Relaxed structures from a DFT study of an O vacancy near the interface of amorphous HfO2 on amorphous Al2O3

They can include metastable forms and reference structures, such as a clean host or a free molecule. Learned potentials proposed many of the starting structures, and made any amorphous part.

A periodic cell (Al52Hf40O157, charge +2), relaxed in HSE06:
249
Lattice="11 0 0 0 11 0 0 0 23.3476" pbc="T T T"
Al 1.547 1.961 0.021
Al 7.692 5.662 0.029
Al 3.235 7.328 0.038
O 0.75 4.585 0.165
Hf 10.923 6.603 0.302
O 2.368 0.454 0.419
Hf 4.755 2.304 0.444
O 3.697 5.639 0.545
Hf 1.277 9.772 0.528
O 7.006 7.218 0.618
O 9.721 2.999 0.656
Hf 8.186 1.789 0.802
Hf 4.538 10.071 0.988
O 1.648 7.779 1.115
Hf 7.974 8.916 1.13
O 9.878 8.146 1.254
O 4.378 7.927 1.352
O 8.541 10.94 1.442
O 7.378 4.976 1.645
O 1.145 2.16 1.756
O 5.013 3.771 1.925
Hf 5.327 5.89 1.866
O 6.261 9.842 1.903
O 4.421 1.088 1.965
O 10.059 5.604 2.008
Hf 0.035 3.857 2.268
O 3.083 9.963 2.364
O 0.579 10.159 2.365
O 7.035 1.777 2.552
Hf 2.369 0.875 2.803
O 1.575 4.594 3.129
Hf 2.863 8.018 3.061
Hf 10.565 8.549 3.18
O 8.393 9.104 3.218
O 3.873 6.31 3.324
Hf 8.393 5.31 3.373
Hf 7.376 10.953 3.446
O 6.575 6.519 3.508
O 9.546 3.549 3.634
Hf 5.369 2.705 3.669
O 1.101 7.402 3.68
O 3.569 1.87 4.139
O 9.414 7.025 4.175
O 7.078 3.962 4.356
O 9.018 0.624 4.463
O 1.328 0.94 4.496
O 4.557 4.275 4.62
Hf 2.666 5.153 4.669
Hf 7.473 7.961 4.771
O 3.326 8.731 4.815
O 6.404 9.793 4.822
O 6.514 1.535 5.087
Hf 8.426 2.54 5.1
O 10.732 9.231 5.056
Hf 10.811 0.172 5.509
O 1.95 3.514 5.593
Hf 5.742 5.584 5.679
O 7.775 6.029 5.715
O 5.791 7.606 5.912
O 1.357 6.075 6.035
O 4.225 0.293 6.119
Hf 2.684 1.651 6.145
O 10.089 5.101 6.136
Hf 10.565 7.201 6.062
Hf 4.681 9.309 6.061
O 10.323 2.124 6.211
O 8.593 8.585 6.268
O 3.829 5.933 6.451
O 1.456 0.041 6.839
O 8.121 3.194 6.946
O 4.413 2.836 7.007
Hf 0.656 4.123 7.018
Hf 5.702 1.25 7.206
O 0.954 8.221 7.309
O 7.773 0.833 7.443
O 9.936 10.657 7.423
O 6.314 5.046 7.545
Hf 8.468 5.133 7.491
Hf 7.959 9.846 7.586
Hf 2.561 6.963 7.688
O 5.915 10.143 7.728
O 9.643 6.922 7.849
O 3.715 8.709 7.842
O 1.658 2.433 7.857
Hf 9.453 1.799 8.102
O 10.108 3.802 8.427
O 1.54 5.314 8.399
Hf 0.686 9.952 8.361
Hf 4.947 4.027 8.648
O 3.922 0.816 8.728
O 6.062 2.343 8.935
O 4.15 5.884 9.295
O 0.048 0.821 9.381
O 8.443 9.236 9.366
Hf 4.319 9.933 9.435
O 8.434 5.478 9.539
Hf 2.242 1.664 9.655
O 3.257 3.49 9.713
O 2.16 10.335 9.755
O 2.262 7.292 9.917
Hf 9.489 7.315 9.852
O 0.041 8.675 9.902
O 8.91 2.162 10
O 5.824 8.454 10.006
Hf 2.234 5.204 10.283
Hf 9.642 4.037 10.51
O 5.886 10.93 10.463
O 0.858 3.741 10.569
O 5.664 3.973 10.774
Hf 4.578 7.127 10.848
Hf 5.593 1.879 10.874
O 10.596 6.018 10.993
Hf 7.298 9.585 11.044
O 3.665 8.932 11.236
Hf 10.236 0.828 11.297
O 3.735 1.464 11.333
Hf 1.553 8.858 11.324
O 8.435 7.843 11.476
O 1.307 1.419 11.634
O 8.297 0.249 11.771
O 8.295 4.411 12.017
Al 6.573 4.746 12.011
O 3.253 5.928 11.984
O 6.187 6.48 11.987
O 10.193 2.691 12.105
O 0.017 10.081 12.101
Al 0.896 3.155 12.25
O 6.47 2.029 12.692
Al 2.746 1.182 12.793
Al 10.796 6.235 12.753
O 1.162 7.411 12.831
Al 7.542 7.28 12.935
O 6.893 9.038 12.963
O 0.672 4.741 13.128
Al 8.155 1.321 13.301
O 2.134 10.428 13.266
O 2.236 2.862 13.418
O 9.122 6.292 13.547
Al 2.761 6.566 13.589
O 9.879 0.727 13.674
O 4.199 0.617 13.82
O 6.648 4.601 13.801
Al 8.424 4.509 13.913
Al 0.348 10.627 13.859
O 3.558 8.159 14.007
Al 5.651 1.505 14.204
O 8.672 2.785 14.286
Al 3.534 9.947 14.287
O 4.415 5.849 14.42
O 7.07 0.437 14.492
Al 6.931 9.677 14.586
Al 1.566 4.002 14.716
O 6.787 7.258 14.704
Al 10.253 2.065 14.927
O 0.905 1.092 14.969
Al 5.434 4.608 15.037
Al 4.944 7.481 14.959
O 2.03 5.756 15.056
O 5.277 9.458 15.228
O 10.815 9.591 15.19
O 5.237 2.852 15.277
O 10.879 3.747 15.37
O 8.252 9.132 15.611
O 8.448 5.178 15.778
Al 8.209 7.259 15.867
O 3.077 10.559 15.963
Al 2.224 1.183 16.121
O 2.429 3.034 16.056
O 9.982 7.058 16.209
O 9.639 1.155 16.317
Al 9.348 10.368 16.337
Al 10.264 5.161 16.385
Al 0.064 8.432 16.465
O 4.307 7.307 16.622
Al 2.379 6.246 16.739
Al 4.691 10.343 16.703
O 5.832 4.773 16.848
O 5.386 0.842 16.995
Al 5.528 2.53 17.047
O 1.635 7.924 17.181
O 7.29 2.816 17.299
Al 7.641 4.592 17.264
O 0.761 5.532 17.282
O 7.288 7.151 17.437
Al 8.493 1.585 17.543
O 10.407 9.688 17.628
O 8.018 10.899 17.606
Al 2.592 3.323 17.796
Al 5.561 7.65 17.788
O 2.532 1.326 17.852
O 9.638 4.342 17.915
O 3.205 5.161 17.888
O 5.462 9.408 18.013
O 4.387 3.122 18.396
Al 4.912 4.962 18.443
Al 6.921 10.192 18.738
O 1.18 3.524 18.866
Al 0.148 5.01 18.89
Al 1.607 7.967 18.912
O 7.57 5.031 18.991
O 9.125 2.019 19.109
O 5.31 6.593 19.143
Al 7.894 6.861 19.207
Al 10.62 10.366 19.27
O 9.639 6.624 19.37
Al 2.517 0.711 19.494
Al 8.839 3.806 19.544
O 7.628 8.759 19.479
O 0.736 0.676 19.666
O 1.114 6.404 19.789
O 0.417 8.876 19.792
O 3.005 8.025 19.881
O 6.673 0.465 20.016
Al 0.765 2.492 20.276
O 5.289 4.462 20.255
O 3.707 10.698 20.333
O 9.295 10.713 20.339
O 2.577 2.163 20.443
Al 8.241 1.28 20.512
Al 3.892 3.3 20.469
O 10.393 4.042 20.514
Al 10.67 7.403 20.479
O 7.834 3.056 20.823
Al 2.687 6.416 20.815
Al 5.651 6.092 21.003
O 7.218 6.915 20.968
O 2.917 4.671 21.124
Al 3.913 8.96 21.092
Al 5.254 0.339 21.158
Al 7.161 8.65 21.184
O 5.599 9.424 21.304
O 5.031 2.263 21.37
Al 6.377 3.486 21.61
O 4.273 7.055 21.667
O 0.443 2.409 22.056
O 10.47 7.697 22.112
Al 9.394 10.515 22.094
O 8.514 1.025 22.273
O 6.295 5.076 22.415
O 1.87 6.525 22.391
Al 10.334 3.844 22.487
O 8.155 9.314 22.462
O 10.959 10.483 22.72
O 9.32 5.345 22.756
O 3.156 9.11 22.752
O 5.154 0.379 22.938
Al 2.49 4.765 22.927
O 6.647 2.703 23.248
O 2.963 3.047 23.215

A periodic cell (Al52Hf40O157, charge +1, net moment 1 μB), relaxed in HSE06:
249
Lattice="11 0 0 0 11 0 0 0 23.3476" pbc="T T T"
Al 1.569 1.956 0.031
Al 3.249 7.316 0.033
O 0.753 4.586 0.154
Hf 10.923 6.617 0.205
O 2.386 0.448 0.437
Hf 4.775 2.305 0.461
Hf 1.285 9.768 0.529
O 9.734 2.99 0.637
O 3.708 5.631 0.562
O 7.01 7.222 0.593
Hf 8.201 1.783 0.796
Hf 4.545 10.062 0.998
O 1.645 7.783 1.127
Hf 7.983 8.909 1.13
O 9.893 8.149 1.209
O 4.387 7.917 1.361
O 8.541 10.933 1.452
O 7.385 4.981 1.611
O 1.153 2.157 1.764
O 5.032 3.77 1.944
Hf 5.338 5.887 1.863
O 6.268 9.825 1.919
O 4.433 1.089 1.986
O 10.068 5.62 1.992
Hf 0.05 3.878 2.239
O 3.095 9.96 2.378
O 0.581 10.136 2.369
O 7.05 1.772 2.557
Hf 2.385 0.878 2.811
O 1.588 4.58 3.137
Hf 2.877 8.007 3.057
Hf 10.59 8.496 3.151
O 8.416 9.085 3.212
Hf 8.405 5.304 3.329
O 3.891 6.302 3.334
Hf 7.397 10.944 3.44
O 6.604 6.522 3.493
O 9.559 3.546 3.605
Hf 5.384 2.702 3.687
O 1.129 7.37 3.699
O 3.576 1.877 4.153
O 9.419 7.002 4.176
O 7.1 3.967 4.345
O 9.031 0.623 4.462
O 1.345 0.929 4.506
O 4.569 4.271 4.646
Hf 2.673 5.154 4.674
Hf 7.485 7.949 4.77
O 3.342 8.736 4.808
O 6.436 9.792 4.836
O 10.742 9.213 5.024
O 6.533 1.542 5.1
Hf 8.443 2.545 5.09
Hf 10.821 0.15 5.497
O 1.969 3.513 5.611
Hf 5.74 5.58 5.715
O 7.766 6.039 5.753
O 5.795 7.608 5.907
O 1.352 6.065 6.044
O 4.246 0.298 6.112
O 10.084 5.087 6.134
Hf 10.557 7.194 6.06
Hf 4.689 9.312 6.062
Hf 2.694 1.645 6.164
O 10.328 2.113 6.207
O 8.616 8.574 6.265
O 3.825 5.961 6.448
O 1.459 0.032 6.845
O 8.123 3.184 6.944
O 4.428 2.834 7.043
Hf 0.66 4.127 7.022
Hf 5.707 1.246 7.238
O 0.947 8.223 7.305
O 9.939 10.647 7.409
O 7.777 0.828 7.481
Hf 8.468 5.122 7.497
O 6.305 5.024 7.572
Hf 7.961 9.84 7.575
Hf 2.552 6.971 7.689
O 5.919 10.136 7.733
O 3.711 8.713 7.836
O 1.645 2.43 7.864
O 9.651 6.907 7.853
Hf 9.467 1.793 8.102
O 10.11 3.801 8.427
O 1.539 5.32 8.407
Hf 0.679 9.952 8.369
O 3.883 0.794 8.689
Hf 4.963 3.993 8.71
O 6.048 2.297 9.001
O 4.165 5.863 9.329
O 0.033 0.809 9.388
O 8.437 9.228 9.355
Hf 4.301 9.934 9.441
O 8.432 5.475 9.543
Hf 2.239 1.66 9.658
O 3.24 3.49 9.72
O 2.148 10.336 9.766
O 2.283 7.301 9.914
Hf 9.49 7.314 9.853
O 0.044 8.667 9.906
O 8.926 2.168 10.006
O 5.81 8.454 10.004
Hf 2.237 5.213 10.291
Hf 9.649 4.044 10.513
O 5.857 10.918 10.472
O 0.853 3.756 10.574
O 5.656 3.938 10.821
Hf 4.56 7.137 10.862
Hf 5.624 1.85 10.986
O 10.595 6.024 10.998
Hf 7.287 9.582 11.035
Hf 10.211 0.853 11.317
O 3.737 1.457 11.326
Hf 1.541 8.878 11.347
O 3.654 8.947 11.25
O 8.432 7.841 11.47
O 1.303 1.431 11.629
O 8.256 0.276 11.76
O 8.29 4.395 12.01
Al 6.576 4.758 12.015
O 3.234 5.944 12.002
O 6.186 6.485 11.966
O 10.202 2.716 12.122
O 10.983 10.086 12.096
Al 0.903 3.171 12.255
Al 2.743 1.195 12.794
O 6.416 1.985 12.822
Al 10.796 6.244 12.758
O 1.147 7.43 12.839
Al 7.538 7.273 12.933
O 6.892 9.029 12.946
O 0.694 4.764 13.132
O 2.101 10.423 13.235
Al 8.101 1.307 13.335
O 2.232 2.87 13.421
O 9.121 6.286 13.535
Al 2.75 6.575 13.623
O 9.86 0.732 13.657
O 4.163 0.61 13.83
O 6.669 4.671 13.796
Al 8.43 4.508 13.913
Al 0.323 10.623 13.86
O 3.523 8.177 14.017
O 8.653 2.783 14.293
Al 3.491 9.951 14.27
Al 5.611 1.421 14.438
O 4.41 5.912 14.417
O 7.109 0.375 14.523
Al 6.936 9.624 14.586
Al 1.564 4.018 14.731
O 6.784 7.287 14.706
Al 10.24 2.068 14.915
O 0.888 1.088 14.954
Al 5.448 4.691 15.021
Al 4.922 7.531 14.985
O 2.027 5.769 15.101
O 5.19 2.974 15.214
O 5.267 9.451 15.202
O 10.799 9.592 15.201
O 10.859 3.754 15.351
O 8.255 9.109 15.622
O 8.436 5.183 15.781
Al 8.205 7.25 15.883
O 3.034 10.53 15.947
O 2.4 3.029 16.05
Al 2.212 1.179 16.106
O 9.977 7.046 16.198
O 9.62 1.153 16.305
Al 9.326 10.368 16.321
Al 10.244 5.15 16.398
O 5.337 0.92 16.492
Al 0.039 8.424 16.493
O 4.345 7.382 16.659
Al 4.669 10.353 16.655
O 5.847 4.817 16.839
Al 2.285 6.257 16.829
Al 5.49 2.592 16.951
O 1.621 7.952 17.189
O 7.248 2.803 17.255
Al 7.643 4.578 17.269
O 0.719 5.514 17.3
Al 8.462 1.587 17.518
O 7.299 7.174 17.458
O 10.355 9.694 17.631
O 7.959 10.911 17.585
O 2.563 1.337 17.824
Al 2.596 3.297 17.795
Al 5.59 7.702 17.822
O 9.604 4.306 17.907
O 3.2 5.148 17.886
O 5.477 9.503 18.003
O 4.418 3.105 18.324
Al 4.907 4.97 18.426
Al 1.929 8.753 18.741
Al 6.961 10.18 18.785
O 1.179 3.508 18.859
Al 0.156 5.005 18.927
O 7.562 5.016 18.998
O 9.062 1.999 19.091
O 5.317 6.604 19.149
Al 7.912 6.84 19.223
O 9.648 6.637 19.335
Al 10.608 10.383 19.262
Al 2.487 0.588 19.431
Al 8.829 3.781 19.543
O 7.599 8.73 19.507
O 0.684 0.722 19.65
O 0.481 8.927 19.75
O 1.068 6.228 19.9
O 2.985 8.007 19.895
O 6.654 0.46 20.03
O 5.266 4.442 20.23
Al 0.802 2.472 20.268
Al 10.809 7.4 20.347
O 9.264 10.695 20.321
O 2.607 2.099 20.375
O 3.722 10.682 20.407
Al 8.226 1.274 20.517
Al 3.872 3.276 20.497
O 10.364 3.969 20.521
O 7.816 3.042 20.828
Al 2.604 6.4 20.763
Al 5.623 6.08 20.988
O 7.218 6.875 20.989
Al 3.924 8.922 21.117
Al 5.248 0.319 21.192
O 2.926 4.652 21.151
Al 7.163 8.607 21.222
O 5.022 2.26 21.407
O 5.613 9.398 21.354
Al 6.364 3.479 21.61
O 4.261 7.047 21.67
O 10.507 7.689 22.002
O 0.494 2.408 22.057
Al 9.41 10.492 22.074
O 8.529 1.007 22.272
O 6.264 5.063 22.41
O 1.887 6.524 22.413
Al 10.347 3.829 22.46
O 8.175 9.3 22.468
O 9.323 5.339 22.739
O 10.971 10.481 22.714
O 3.169 9.104 22.78
Al 2.501 4.765 22.93
O 5.192 0.379 22.973
O 2.982 3.045 23.239
O 6.665 2.705 23.256
Al 7.685 5.666 23.332

A periodic cell (Al52Hf40O157, charge +1, net moment 1 μB), relaxed in HSE06:
249
Lattice="11 0 0 0 11 0 0 0 23.3476" pbc="T T T"
Al 3.258 7.166 0.034
O 0.723 4.514 0.147
Hf 0.014 6.548 0.294
Hf 1.143 9.523 0.348
Hf 4.63 2.274 0.429
O 2.355 0.186 0.506
O 9.627 3.07 0.51
O 3.726 5.447 0.498
O 7.151 7.318 0.538
Hf 8.11 1.852 0.79
Hf 4.495 9.994 0.984
Hf 8.061 8.982 1.081
O 1.719 7.624 1.154
O 10.033 8.244 1.171
O 4.397 7.816 1.326
O 8.58 0.01 1.434
O 7.41 5.01 1.596
O 0.966 1.957 1.682
O 6.301 9.854 1.789
Hf 5.288 5.778 1.872
O 4.356 1.101 1.97
O 4.997 3.726 1.958
O 10.134 5.62 2.009
Hf 0.045 3.775 2.175
O 0.81 9.926 2.328
O 7.003 1.755 2.574
O 3.358 9.918 2.617
Hf 2.32 0.727 2.751
O 1.585 4.43 3.093
Hf 2.862 7.985 3.078
Hf 10.608 8.426 3.169
O 8.419 9.066 3.164
Hf 8.397 5.272 3.344
O 3.841 6.247 3.296
Hf 7.37 10.917 3.398
O 9.518 3.494 3.547
O 6.557 6.462 3.5
Hf 5.297 2.627 3.679
O 1.115 7.266 3.696
O 3.498 1.809 4.133
O 9.396 6.981 4.166
O 7.076 3.946 4.344
O 8.982 0.584 4.464
O 1.274 0.863 4.457
O 4.526 4.23 4.617
Hf 2.623 5.122 4.637
Hf 7.449 7.929 4.733
O 6.341 9.739 4.709
O 3.247 8.521 4.94
O 10.744 9.189 5.007
O 6.489 1.519 5.117
Hf 8.396 2.513 5.077
Hf 10.776 0.133 5.502
O 1.93 3.49 5.594
Hf 5.723 5.546 5.671
O 7.758 6.022 5.727
O 5.785 7.581 5.9
O 1.333 6.048 6.03
Hf 4.655 9.274 6.027
O 4.208 0.258 6.098
Hf 2.658 1.611 6.116
O 10.073 5.087 6.142
Hf 10.541 7.181 6.07
O 10.295 2.087 6.198
O 8.564 8.611 6.214
O 3.812 5.896 6.431
O 1.433 0.021 6.83
O 8.119 3.173 6.936
O 4.408 2.807 7.024
Hf 0.657 4.119 7.026
Hf 5.675 1.22 7.229
O 0.926 8.21 7.303
O 9.925 10.629 7.428
O 7.756 0.811 7.493
O 6.299 5.006 7.539
Hf 8.448 5.117 7.487
Hf 2.557 6.969 7.635
Hf 7.95 9.824 7.593
O 5.909 10.103 7.695
O 9.6 6.94 7.843
O 3.713 8.697 7.836
O 1.635 2.418 7.852
Hf 9.446 1.79 8.103
O 10.106 3.796 8.425
O 1.533 5.336 8.389
Hf 0.674 9.944 8.37
O 3.889 0.771 8.671
Hf 4.961 3.982 8.683
O 6.036 2.29 8.991
O 4.191 5.86 9.32
O 0.035 0.809 9.391
O 8.436 9.235 9.379
Hf 4.314 9.919 9.427
O 8.431 5.48 9.537
Hf 2.263 1.654 9.632
O 3.232 3.496 9.681
O 2.153 10.335 9.761
O 2.3 7.307 9.902
Hf 9.472 7.326 9.862
O 0.044 8.667 9.914
O 8.922 2.179 10.012
O 5.828 8.456 10.005
Hf 2.264 5.231 10.259
Hf 9.658 4.059 10.513
O 5.868 10.925 10.461
O 0.852 3.827 10.602
O 5.68 3.944 10.811
Hf 4.578 7.137 10.851
Hf 5.674 1.863 10.996
O 10.567 6.049 11.021
Hf 7.292 9.604 11.062
O 3.67 8.95 11.237
Hf 10.234 0.867 11.319
O 3.772 1.512 11.298
Hf 1.555 8.895 11.342
O 8.426 7.861 11.49
O 1.338 1.484 11.614
O 8.278 0.292 11.777
O 8.313 4.429 12.022
Al 6.592 4.764 12.018
O 3.245 5.929 11.989
O 6.192 6.493 11.976
O 10.217 2.735 12.113
O 0.007 10.109 12.103
Al 0.917 3.199 12.265
Al 2.791 1.223 12.768
O 6.463 2.035 12.839
Al 10.802 6.266 12.769
O 1.168 7.433 12.844
Al 7.531 7.299 12.951
O 6.871 9.052 12.971
O 0.688 4.778 13.186
O 2.142 10.471 13.175
Al 8.139 1.346 13.343
O 2.228 2.874 13.478
O 9.135 6.329 13.565
Al 2.776 6.585 13.596
O 9.914 0.774 13.666
O 4.238 0.637 13.759
O 6.689 4.687 13.804
Al 8.45 4.543 13.92
O 3.547 8.195 13.948
Al 0.376 10.659 13.873
Al 3.567 9.976 14.186
O 8.702 2.824 14.306
O 4.43 5.965 14.407
O 7.16 0.408 14.524
Al 5.638 1.455 14.478
Al 6.908 9.673 14.619
Al 1.557 4.036 14.745
O 6.789 7.293 14.722
Al 10.268 2.087 14.949
Al 4.942 7.604 14.942
O 0.902 1.115 15.039
Al 5.461 4.742 15.017
O 2.088 5.785 15.135
O 5.122 3.041 15.219
O 5.244 9.477 15.235
O 10.819 9.609 15.187
O 10.88 3.782 15.418
O 8.274 9.122 15.595
O 8.468 5.235 15.785
O 2.958 10.504 15.756
Al 8.235 7.273 15.876
Al 2.253 1.151 16.179
O 9.608 1.182 16.323
O 2.291 3.016 16.266
O 10.031 7.052 16.271
Al 9.308 10.399 16.302
O 5.393 0.963 16.376
Al 10.284 5.189 16.443
Al 0.06 8.47 16.493
O 4.27 7.399 16.629
O 5.855 4.939 16.812
Al 2.577 6.501 16.751
Al 4.432 10.564 16.783
Al 5.43 2.623 16.959
O 7.226 2.873 17.201
Al 7.625 4.644 17.24
O 1.623 7.98 17.214
O 0.857 5.415 17.349
Al 8.406 1.626 17.492
O 7.308 7.273 17.451
O 10.325 9.708 17.611
O 7.931 10.944 17.572
O 3.16 0.734 17.725
Al 2.023 4.045 17.668
Al 5.565 7.763 17.789
O 3.265 5.313 17.932
O 9.59 4.457 17.957
O 5.401 9.556 17.984
O 4.561 3.183 18.41
Al 5.008 5.005 18.464
Al 6.899 10.211 18.742
Al 1.948 8.723 18.801
O 1.02 3.591 19.006
O 7.516 5.102 18.968
O 8.996 2.083 19.062
Al 10.95 5.142 19.127
O 5.357 6.679 19.14
Al 7.913 6.941 19.229
Al 10.618 10.423 19.203
Al 2.643 0.436 19.358
O 0.81 0.703 19.398
O 9.663 6.784 19.495
O 7.609 8.826 19.517
Al 8.715 3.836 19.561
O 0.489 9 19.755
O 2.994 7.939 19.932
O 6.637 0.443 20.032
O 1.033 6.292 19.975
O 2.708 1.999 20.189
Al 0.972 2.328 20.202
Al 3.96 3.222 20.25
O 5.299 4.521 20.29
O 9.387 10.857 20.35
Al 8.179 1.323 20.498
Al 10.877 7.538 20.52
O 3.756 10.581 20.471
O 10.127 4.237 20.573
O 7.723 3.061 20.817
Al 2.626 6.306 20.768
Al 5.689 6.125 21.017
O 7.256 6.955 20.984
O 2.922 4.525 21.059
Al 5.242 0.32 21.222
Al 7.226 8.684 21.248
Al 3.958 8.845 21.163
O 5.008 2.255 21.347
O 5.642 9.374 21.489
Al 6.3 3.517 21.646
O 4.277 6.992 21.694
O 0.442 2.428 21.893
Al 9.486 10.688 22.108
O 10.995 8.051 22.202
O 8.405 1.054 22.268
Al 10.321 3.89 22.376
O 6.355 5.122 22.426
O 1.91 6.348 22.418
O 8.373 9.346 22.407
O 9.411 5.547 22.741
O 3.091 8.977 22.776
O 0.037 10.959 22.835
Al 2.472 4.569 22.86
O 5.088 0.389 22.982
O 2.781 2.81 23.2
Al 1.303 1.583 23.291
O 6.542 2.726 23.274
Al 7.746 5.748 23.345

A periodic cell (Al52Hf40O157), relaxed in HSE06:
249
Lattice="11 0 0 0 11 0 0 0 23.3476" pbc="T T T"
Al 3.311 7.173 0.005
O 0.763 4.531 0.145
Hf 0.049 6.564 0.223
Hf 1.194 9.518 0.33
Hf 4.698 2.292 0.43
O 2.409 0.188 0.515
O 9.679 3.072 0.511
O 3.767 5.466 0.512
O 7.142 7.272 0.58
Hf 8.173 1.84 0.794
Hf 4.523 9.993 0.959
O 1.744 7.621 1.149
O 10.059 8.232 1.146
Hf 8.074 8.945 1.079
O 4.425 7.827 1.32
O 8.594 10.986 1.471
O 7.458 4.991 1.568
O 1.01 1.96 1.68
O 6.322 9.828 1.789
Hf 5.344 5.809 1.851
O 4.4 1.141 1.992
O 5.055 3.751 1.955
O 10.177 5.641 1.999
Hf 0.08 3.789 2.149
O 0.866 9.88 2.335
O 7.055 1.758 2.606
O 3.415 9.931 2.613
Hf 2.352 0.726 2.748
O 1.629 4.425 3.076
Hf 2.897 7.994 3.052
Hf 10.661 8.357 3.143
O 8.448 9.034 3.159
Hf 8.432 5.269 3.304
O 3.897 6.271 3.312
Hf 7.399 10.893 3.362
O 9.545 3.494 3.524
O 6.604 6.465 3.486
Hf 5.298 2.632 3.665
O 1.177 7.212 3.695
O 3.494 1.819 4.136
O 9.421 6.963 4.178
O 7.098 3.97 4.328
O 1.271 0.855 4.445
O 8.971 0.572 4.48
O 4.522 4.231 4.614
Hf 2.618 5.154 4.621
Hf 7.47 7.93 4.732
O 6.368 9.751 4.718
O 3.247 8.545 4.923
Hf 8.396 2.518 5.05
O 10.766 9.164 4.976
O 6.46 1.571 5.157
Hf 10.774 0.112 5.485
O 1.914 3.514 5.586
Hf 5.726 5.555 5.644
O 7.752 6.049 5.756
O 5.77 7.585 5.862
Hf 4.652 9.281 6.018
O 4.18 0.263 6.102
Hf 2.632 1.627 6.098
O 10.069 5.096 6.146
O 1.335 6.057 6.051
Hf 10.529 7.186 6.087
O 10.29 2.08 6.183
O 8.579 8.611 6.221
O 3.819 5.876 6.461
O 1.413 0.023 6.83
O 8.121 3.178 6.91
O 4.345 2.808 7.007
Hf 0.647 4.129 7.028
Hf 5.658 1.239 7.195
O 0.918 8.209 7.319
O 9.906 10.627 7.412
O 7.736 0.823 7.515
O 6.281 5 7.518
Hf 8.433 5.115 7.486
Hf 7.931 9.836 7.585
Hf 2.553 6.957 7.658
O 5.891 10.116 7.681
O 1.609 2.422 7.847
O 3.705 8.694 7.833
O 9.59 6.935 7.86
Hf 9.434 1.801 8.085
O 10.078 3.808 8.426
O 1.525 5.325 8.406
Hf 0.647 9.941 8.367
Hf 4.886 4.028 8.622
O 3.885 0.793 8.704
O 6.006 2.36 8.929
O 4.131 5.889 9.315
O 0.001 0.809 9.379
O 8.387 9.236 9.376
Hf 4.284 9.921 9.424
O 8.386 5.483 9.536
Hf 2.216 1.65 9.631
O 3.201 3.496 9.704
O 2.126 10.336 9.746
O 2.24 7.302 9.927
Hf 9.426 7.332 9.87
O 10.997 8.678 9.918
O 8.889 2.18 9.999
O 5.785 8.458 10.021
Hf 2.211 5.228 10.295
O 5.849 10.943 10.435
Hf 9.59 4.061 10.525
O 0.794 3.811 10.58
O 5.62 3.982 10.791
Hf 5.567 1.894 10.875
Hf 4.536 7.138 10.876
O 10.512 6.053 11.024
Hf 7.246 9.606 11.071
O 3.63 8.952 11.236
Hf 10.19 0.858 11.305
O 3.702 1.475 11.296
Hf 1.517 8.883 11.353
O 8.371 7.871 11.499
O 1.273 1.458 11.602
O 8.242 0.277 11.768
O 8.244 4.429 12.041
Al 6.518 4.751 12.048
O 3.207 5.955 12.018
O 6.141 6.492 12.019
O 10.163 2.716 12.119
O 10.977 10.114 12.103
Al 0.863 3.193 12.245
O 6.431 2.057 12.7
Al 2.71 1.214 12.767
Al 10.742 6.272 12.779
O 1.112 7.446 12.835
Al 7.481 7.319 12.975
O 6.824 9.083 12.996
O 0.634 4.782 13.132
O 2.108 10.448 13.231
Al 8.101 1.328 13.324
O 2.219 2.914 13.382
O 9.062 6.328 13.563
Al 2.732 6.599 13.645
O 9.816 0.736 13.672
O 4.177 0.662 13.758
O 6.583 4.605 13.839
Al 0.313 10.653 13.873
Al 8.367 4.54 13.962
O 3.531 8.191 14.012
Al 5.604 1.542 14.213
O 8.62 2.805 14.287
Al 3.527 9.998 14.292
O 7.006 0.466 14.515
O 4.367 5.874 14.48
Al 1.513 4.078 14.708
O 6.745 7.301 14.738
Al 6.829 9.704 14.654
O 0.857 1.172 14.891
Al 10.208 2.106 14.911
Al 4.893 7.526 15.02
Al 5.392 4.63 15.115
O 1.952 5.829 15.103
O 10.797 9.627 15.219
O 5.175 9.51 15.296
O 5.218 2.841 15.359
O 10.822 3.795 15.361
O 8.21 9.168 15.61
O 8.413 5.202 15.794
Al 8.2 7.293 15.888
O 2.993 10.683 15.866
O 2.385 3.144 16.002
Al 2.175 1.289 16.052
O 9.971 7.079 16.208
O 9.617 1.194 16.309
Al 9.312 10.397 16.34
Al 10.232 5.182 16.438
Al 0.053 8.454 16.526
O 4.337 7.369 16.686
Al 2.241 6.285 16.849
O 5.845 4.879 16.874
Al 4.421 10.293 16.924
Al 5.494 2.436 17.119
O 5.279 0.761 17.18
O 1.641 7.976 17.168
O 7.237 2.845 17.342
Al 7.631 4.648 17.325
O 0.696 5.532 17.366
Al 8.483 1.635 17.549
O 7.355 7.181 17.489
O 10.321 9.696 17.635
O 7.985 10.958 17.596
O 2.478 1.485 17.751
Al 2.539 3.356 17.782
Al 5.62 7.64 17.828
O 9.575 4.366 17.929
O 3.18 5.17 17.88
O 5.503 9.372 18.061
O 4.39 3.158 18.39
Al 4.884 4.985 18.436
Al 2.188 8.896 18.648
Al 6.903 10.229 18.73
O 1.169 3.543 18.933
Al 0.146 5.048 19.035
O 9.1 2.043 19.115
O 7.614 5.118 19.061
Al 2.63 0.451 19.243
O 5.313 6.581 19.168
Al 10.682 10.378 19.235
Al 8.018 6.951 19.269
O 9.738 6.845 19.504
O 7.654 8.836 19.517
O 0.796 0.672 19.565
Al 8.816 3.826 19.573
O 0.664 8.996 19.667
O 3.043 7.963 19.901
O 1.113 6.229 19.979
O 6.699 0.433 20.078
Al 0.997 2.327 20.203
O 5.348 4.43 20.244
O 2.744 1.976 20.268
Al 3.963 3.206 20.377
Al 0.026 7.557 20.427
O 9.419 10.777 20.377
Al 8.259 1.282 20.523
O 10.269 4.191 20.536
O 3.801 10.633 20.483
Al 2.692 6.337 20.75
O 7.834 3.042 20.854
Al 5.717 6.084 20.963
O 7.265 6.965 20.996
O 2.99 4.546 21.105
Al 3.981 8.886 21.117
Al 5.281 0.312 21.236
Al 7.247 8.699 21.226
O 5.064 2.248 21.407
O 5.666 9.377 21.523
Al 6.379 3.491 21.628
O 4.318 6.982 21.682
O 0.5 2.432 21.922
Al 9.536 10.63 22.119
O 0.06 8.076 22.15
O 8.477 1.018 22.3
Al 10.381 3.875 22.355
O 6.383 5.097 22.392
O 1.953 6.365 22.414
O 8.384 9.317 22.432
O 9.443 5.529 22.713
O 3.131 8.984 22.767
Al 2.515 4.59 22.877
O 0.065 10.947 22.875
O 5.159 0.4 23.012
O 2.841 2.829 23.224
Al 1.369 1.592 23.288
O 6.622 2.727 23.288
Al 7.771 5.734 23.306
